Relaxed crystal structures

NaBaSc(BO3)2 (R-3), relaxed in r2SCAN:
{"group": "R-3", "cell": {"a": 5.242, "c": 34.651}, "sites": [["Sc", "3a", 0, 0, 0], ["Sc", "3b", 0, 0, 0.5], ["Ba", "6c", 0, 0, 0.3969], ["Na", "6c", 0, 0, 0.1236], ["B", "6c", 0, 0, 0.7028], ["B", "6c", 0, 0, 0.796], ["O", "18f", 0.3644, 0.1819, 0.0367], ["O", "18f", 0.4699, 0.4363, 0.1298]]}

KBaScSi2O7 (P21/m), relaxed in r2SCAN:
{"group": "P2_1/m", "cell": {"a": 6.985, "b": 5.635, "c": 8.872, "beta": 107.45}, "sites": [["K", "2e", 0.2598, 0.25, -0.0028], ["Ba", "2e", 0.203, 0.25, 0.5311], ["Sc", "2e", 0.7879, 0.25, 0.7354], ["Si", "2e", 0.5638, 0.25, 0.3271], ["Si", "2e", 0.8795, 0.25, 0.1631], ["O", "2e", 0.6446, 0.25, 0.1692], ["O", "2e", 0.7609, 0.25, 0.482], ["O", "2e", 0.8596, 0.25, 0.9774], ["O", "4f", 0.0125, 0.5134, 0.7436], ["O", "4f", 0.4315, 0.0123, 0.3156]]}

RbBaScSi2O7 (P21/m), relaxed in r2SCAN:
{"group": "P2_1/m", "cell": {"a": 7.035, "b": 5.65, "c": 8.897, "beta": 106.41}, "sites": [["Rb", "2e", 0.2806, 0.25, 0.9849], ["Ba", "2e", 0.203, 0.25, 0.5285], ["Sc", "2e", 0.7825, 0.25, 0.7369], ["Si", "2e", 0.5696, 0.25, 0.3298], ["Si", "2e", 0.8923, 0.25, 0.1656], ["O", "2e", 0.6616, 0.25, 0.1778], ["O", "2e", 0.7588, 0.25, 0.4857], ["O", "2e", 0.8629, 0.25, 0.979], ["O", "4f", 0.0001, 0.5157, 0.7413], ["O", "4f", 0.4387, 0.0114, 0.3145]]}

RbBaScGe2O7 (P21/m), relaxed in r2SCAN:
{"group": "P2_1/m", "cell": {"a": 7.2, "b": 5.788, "c": 9.07, "beta": 106.31}, "sites": [["Rb", "2e", 0.2739, 0.25, 0.9835], ["Ba", "2e", 0.1971, 0.25, 0.5281], ["Sc", "2e", 0.7866, 0.25, 0.7315], ["Ge", "2e", 0.5651, 0.25, 0.3317], ["Ge", "2e", 0.8921, 0.25, 0.1637], ["O", "2e", 0.6438, 0.25, 0.1615], ["O", "2e", 0.7746, 0.25, 0.4865], ["O", "2e", 0.8696, 0.25, 0.9684], ["O", "4f", 1.003, 0.5057, 0.7318], ["O", "4f", 0.429, 0, 0.32]]}

Ba2ScAlSiO7 (P21/m), relaxed in r2SCAN:
{"group": "P2_1/m", "cell": {"a": 7.13, "b": 5.707, "c": 8.972, "beta": 107.19}, "sites": [["Ba", "2e", 0.235, 0.25, 0.003], ["Ba", "2e", 0.1974, 0.25, 0.5264], ["Sc", "2e", 0.7889, 0.25, 0.7245], ["Si", "2e", 0.557, 0.25, 0.3279], ["Al", "2e", 0.8697, 0.25, 0.1686], ["O", "2e", 0.6213, 0.25, 0.1652], ["O", "2e", 0.7551, 0.25, 0.4747], ["O", "2e", 0.8518, 0.25, 0.9681], ["O", "4f", 0.0135, 0.4974, 0.7403], ["O", "4f", 0.4235, 0.0174, 0.3186]]}

CsBaScGe2O7 (P21/m), relaxed in r2SCAN:
{"group": "P2_1/m", "cell": {"a": 7.252, "b": 5.815, "c": 9.116, "beta": 105.15}, "sites": [["Cs", "2e", 0.2958, 0.25, 0.9712], ["Ba", "2e", 0.1962, 0.25, 0.5251], ["Sc", "2e", 0.7801, 0.25, 0.7325], ["Ge", "2e", 0.5715, 0.25, 0.3363], ["Ge", "2e", 0.9058, 0.25, 0.1652], ["O", "2e", 0.6632, 0.25, 0.1731], ["O", "2e", 0.7738, 0.25, 0.4913], ["O", "2e", 0.8693, 0.25, 0.969], ["O", "4f", 0.9883, 0.5093, 0.7304], ["O", "4f", 0.4377, -0.0014, 0.3202]]}

CsBaScGe2O7 (P-1), relaxed in r2SCAN:
{"group": "P-1", "cell": {"a": 7.255, "b": 5.792, "c": 9.126, "alpha": 89.35, "beta": 105.06, "gamma": 90.97}, "sites": [["Cs", "2i", 0.2949, 0.271, 0.9739], ["Ba", "2i", 0.1932, 0.2354, 0.5237], ["Sc", "2i", 0.7788, 0.2444, 0.7332], ["Ge", "2i", 0.5692, 0.2732, 0.3366], ["Ge", "2i", 0.9047, 0.2307, 0.1648], ["O", "2i", 0.6631, 0.2361, 0.1765], ["O", "2i", 0.7698, 0.2659, 0.4926], ["O", "2i", 0.8634, 0.2271, 0.9684], ["O", "2i", 0.9694, 0.5323, 0.7391], ["O", "2i", 0.0047, 0.015, 0.7278], ["O", "2i", 0.5325, 0.4523, 0.6877], ["O", "2i", 0.5966, 0.9498, 0.6738]]}

KBaSc(BO3)2 (R3m), relaxed in PBEsol:
{"group": "R3m", "cell": {"a": 5.3, "c": 16.884}, "sites": [["Sc", "3a", 0, 0, 0], ["Ba", "3a", 0, 0, 0.7896], ["K", "3a", 0, 0, 0.2248], ["B", "3a", 0, 0, 0.4085], ["B", "3a", 0, 0, 0.593], ["O", "9b", 0.1826, 0.8174, 0.0761], ["O", "9b", 0.8176, 0.1824, 0.9267]]}

NaBaScGe2O7 (P-1), relaxed in PBEsol:
{"group": "P-1", "cell": {"a": 6.956, "b": 5.761, "c": 9.014, "alpha": 88.59, "beta": 109.7, "gamma": 90.55}, "sites": [["Na", "2i", 0.2298, 0.212, 0.0001], ["Ba", "2i", 0.1911, 0.2386, 0.5297], ["Sc", "2i", 0.8032, 0.2356, 0.7302], ["Ge", "2i", 0.5441, 0.2838, 0.3214], ["Ge", "2i", 0.8568, 0.2517, 0.1544], ["O", "2i", 0.5909, 0.268, 0.1367], ["O", "2i", 0.7737, 0.2447, 0.4798], ["O", "2i", 0.8734, 0.2375, 0.9668], ["O", "2i", 0.0183, 0.508, 0.7381], ["O", "2i", 0.0595, 0.0159, 0.746], ["O", "2i", 0.55, 0.4379, 0.6739], ["O", "2i", 0.6392, 0.9287, 0.6897]]}

NaBaScGe2O7 (P-1), relaxed in r2SCAN:
{"group": "P-1", "cell": {"a": 6.969, "b": 5.789, "c": 9.039, "alpha": 88.57, "beta": 109.91, "gamma": 90.43}, "sites": [["Na", "2i", 0.2298, 0.2053, 0.0013], ["Ba", "2i", 0.1957, 0.2391, 0.5318], ["Sc", "2i", 0.8047, 0.2377, 0.7305], ["Ge", "2i", 0.5442, 0.2796, 0.3194], ["Ge", "2i", 0.8563, 0.2526, 0.1533], ["O", "2i", 0.5923, 0.2657, 0.1368], ["O", "2i", 0.7719, 0.2465, 0.4789], ["O", "2i", 0.8745, 0.2359, 0.9679], ["O", "2i", 0.0223, 0.5075, 0.7411], ["O", "2i", 0.0576, 0.0117, 0.7466], ["O", "2i", 0.5564, 0.4485, 0.6766], ["O", "2i", 0.6313, 0.9376, 0.6901]]}

KBaScGe2O7 (Cc), relaxed in PBEsol:
{"group": "Cc", "cell": {"a": 9.946, "b": 5.571, "c": 12.782, "beta": 105.88}, "sites": [["Ba", "4a", 0.65, 0.21, 0.175], ["K", "4a", 0.3571, 0.8037, 0.8336], ["Sc", "4a", 0.2483, 0.2578, -0.0052], ["Ge", "4a", 0.9625, 0.2224, 0.1174], ["Ge", "4a", 0.0341, 0.7932, 0.8768], ["O", "4a", 0.0038, 0.3697, 0.2495], ["O", "4a", 0.1282, 0.1574, 0.1011], ["O", "4a", 0.863, 0.8477, 0.8856], ["O", "4a", 0.3779, 0.4528, 0.1295], ["O", "4a", 0.618, 0.564, 0.8628], ["O", "4a", 0.3706, 0.9551, 0.0404], ["O", "4a", 0.6306, 0.082, 0.9672]]}

KBaScGe2O7 (Cc), relaxed in r2SCAN:
{"group": "Cc", "cell": {"a": 9.975, "b": 5.592, "c": 12.852, "beta": 105.92}, "sites": [["Ba", "4a", 0.65, 0.2108, 0.175], ["K", "4a", 0.3561, 0.8029, 0.834], ["Sc", "4a", 0.2475, 0.2573, 0.9947], ["Ge", "4a", 0.9621, 0.2232, 0.1175], ["Ge", "4a", 0.0329, 0.7915, 0.876], ["O", "4a", 0.0017, 0.3654, 0.2489], ["O", "4a", 0.1272, 0.1634, 0.1017], ["O", "4a", 0.8636, 0.8442, 0.886], ["O", "4a", 0.3786, 0.4545, 0.1278], ["O", "4a", 0.6164, 0.5608, 0.864], ["O", "4a", 0.3691, 0.9526, 0.0414], ["O", "4a", 0.6288, 0.0807, 0.9646]]}

KBaScGe2O7 (P-1), relaxed in r2SCAN:
{"group": "P-1", "cell": {"a": 7.134, "b": 5.761, "c": 9.085, "alpha": 89.17, "beta": 107.38, "gamma": 90.93}, "sites": [["K", "2i", 0.2559, 0.2682, 0.9932], ["Ba", "2i", 0.1928, 0.2389, 0.5273], ["Sc", "2i", 0.7903, 0.2412, 0.7315], ["Ge", "2i", 0.5577, 0.2762, 0.3292], ["Ge", "2i", 0.8789, 0.2369, 0.1605], ["O", "2i", 0.6278, 0.2591, 0.1562], ["O", "2i", 0.7726, 0.2547, 0.4845], ["O", "2i", 0.8627, 0.2335, 0.9666], ["O", "2i", 0.9933, 0.5234, 0.7395], ["O", "2i", 0.0338, 0.0185, 0.7369], ["O", "2i", 0.5452, 0.4498, 0.68], ["O", "2i", 0.6138, 0.9434, 0.6798]]}

KBaScGe2O7 (P-1), relaxed in r2SCAN:
{"group": "P-1", "cell": {"a": 5.787, "b": 5.58, "c": 12.855, "alpha": 90.04, "beta": 103.37, "gamma": 59.49}, "sites": [["Sc", "1d", 0.5, 0, 0], ["Sc", "1h", 0.5, 0.5, 0.5], ["Ba", "2i", 0.3234, 0.5389, 0.1924], ["K", "2i", 0.7391, 0.8378, 0.3561], ["Ge", "2i", 0.9279, 0.2475, 0.1119], ["Ge", "2i", 0.072, 0.188, 0.3696], ["O", "2i", -0.0509, 0.3898, 0.2374], ["O", "2i", 0.277, 0.0205, 0.1128], ["O", "2i", 0.7567, 0.2929, 0.3985], ["O", "2i", 0.7842, 0.0426, 0.1258], ["O", "2i", 0.2559, 0.8293, 0.3641], ["O", "2i", 0.7356, 0.5526, 0.0211], ["O", "2i", 0.2686, 0.317, 0.4401]]}
